Relaxed structures from a DFT study of AlCl adsorbed on Al/Rh-terminated RhAl(110)

They can include metastable forms and reference structures, such as a clean host or a free molecule. Learned potentials proposed many of the starting structures, and made any amorphous part.

A slab (Al33ClRh32), relaxed in rev-vdW-DF2 with the first 32 atoms held:
66
Lattice="10.3569 0 0 -3.4523 9.7646 0 0 0 25" pbc="T T F"
Rh 0.863 1.221 6
Al 3.452 1.221 6
Rh 6.042 1.221 6
Al 8.631 1.221 6
Al 0 3.662 6
Rh 2.589 3.662 6
Al 5.178 3.662 6
Rh 7.768 3.662 6
Rh -0.863 6.103 6
Al 1.726 6.103 6
Rh 4.315 6.103 6
Al 6.905 6.103 6
Al -1.726 8.544 6
Rh 0.863 8.544 6
Al 3.452 8.544 6
Rh 6.042 8.544 6
Al 0 0 8.114
Rh 2.589 0 8.114
Al 5.178 0 8.114
Rh 7.768 0 8.114
Rh -0.863 2.441 8.114
Al 1.726 2.441 8.114
Rh 4.315 2.441 8.114
Al 6.905 2.441 8.114
Al -1.726 4.882 8.114
Rh 0.863 4.882 8.114
Al 3.452 4.882 8.114
Rh 6.042 4.882 8.114
Rh -2.589 7.324 8.114
Al 0 7.324 8.114
Rh 2.589 7.324 8.114
Al 5.179 7.324 8.114
Rh 0.868 1.216 10.185
Rh 6.036 1.225 10.185
Al 8.631 1.221 10.242
Al 0.005 3.658 10.243
Rh 2.595 3.659 10.185
Rh 7.753 3.668 10.194
Rh -0.874 6.114 10.194
Al 1.726 6.103 10.242
Rh 4.326 6.091 10.194
Rh 0.857 8.547 10.185
Al 3.447 8.548 10.243
Rh 6.056 8.538 10.194
Al 3.452 1.221 10.256
Al 5.171 3.651 10.25
Al 6.905 6.103 10.261
Al -1.718 8.555 10.251
Rh 7.759 0.018 12.242
Rh -0.855 2.422 12.242
Rh 0.883 4.881 12.242
Rh 2.569 7.325 12.242
Rh 4.321 2.45 12.265
Rh 6.057 4.905 12.327
Rh 7.752 7.302 12.327
Rh -0.868 9.757 12.265
Al 5.18 -0.001 12.436
Al 1.725 2.442 12.436
Al -1.668 4.841 12.374
Al 5.12 7.365 12.375
Al 6.908 2.457 12.476
Al 3.467 4.89 12.476
Al -0.014 7.316 12.477
Al 6.902 9.748 12.476
Al 6.902 6.103 14.266
Cl 6.901 6.103 16.367
